Computed properties of Rb2Li2ZrS4 (C222)

Rb2Li2ZrS4 was built from Rb2Li2ZrTe4 (C222; itself a constructed crystal) by replacing Te by S.

Method
GPAW relaxed the cell in PBEsol, with GPAW's PBE PAW data sets, plane waves to 550 eV, Gaussian smearing of 0.02 eV. That geometry also served for TASK (VASP). A copy was also relaxed with the hybrid HSE06 (VASP) and the machine-learned potential PET-MAD-S 1.6+D3(BJ).

Computing times, on virtual CPUs of a shared Intel Xeon server
Method | k-points | One run
PBEsol (GPAW) | 4×4×4 | 2.7 min on 2 CPUs
TASK (VASP) | 4×4×4 | not given
HSE06 (VASP) | 3×3×3 | not given
PET-MAD-S 1.6+D3(BJ) | n/a | under 1 s on 1 CPU
One run is the wall time to compute the 9-atom cell from scratch, at fixed geometry with those k-points, plus any analysis of its bands, orbitals and charges, which differs between methods. Semilocal runs correct the energies, forces and stresses of HSE06 (VASP) for a coarse k-mesh, and a single run's time leaves them out.

The formation energy's elemental references include the S8 molecule. TASK is a meta-GGA for band gaps, whose exchange depends strongly on the kinetic energy density, with LDA correlation. The HSE06 k-mesh is coarse, which can put its gap about 0.05 eV off.

Properties
Property | PBEsol | HSE06 | PET-MAD-S 1.6+D3(BJ) | TASK
Band gap (eV) | 2.85 | 4.02 | n/a | 4.02
Formation energy (eV/atom) | −1.407 | −1.511 | −1.681 | n/a
Volume per atom (Å³) | 26.33 | 27.50 | 26.30 | n/a
Bulk modulus (GPa) | 19 | n/a | 20 | n/a
Harmonic-mean electron mass (m_e) | 1.179 | 1.158 | n/a | 1.964
Harmonic-mean hole mass (m_e) | 1.18 | 1.21 | n/a | 1.33
Shear modulus (GPa) | 10 | n/a | 12 | n/a
Debye temperature from elasticity (K) | 213 | n/a | 232 | n/a

In PBEsol the gap is direct; the valence edge is mainly S p; the conduction edge is mainly Zr d.

Stability
At 0 K, PBEsol finds no imaginary vibration at the zone centre.

Structure
data_Rb2Li2ZrS4
_symmetry_space_group_name_H-M 'C222'
_symmetry_Int_Tables_number 21
_cell_length_a 6.015
_cell_length_b 13.15
_cell_length_c 5.991
_cell_angle_alpha 90
_cell_angle_beta 90
_cell_angle_gamma 90
loop_
_atom_site_label
_atom_site_fract_x
_atom_site_fract_y
_atom_site_fract_z
Li1 0 0 0
Li2 0 0.5 0.5
Rb1 0.25 0.25 0.2673
Zr1 0 0.5 0
S1 0.2327 0.6009 0.2331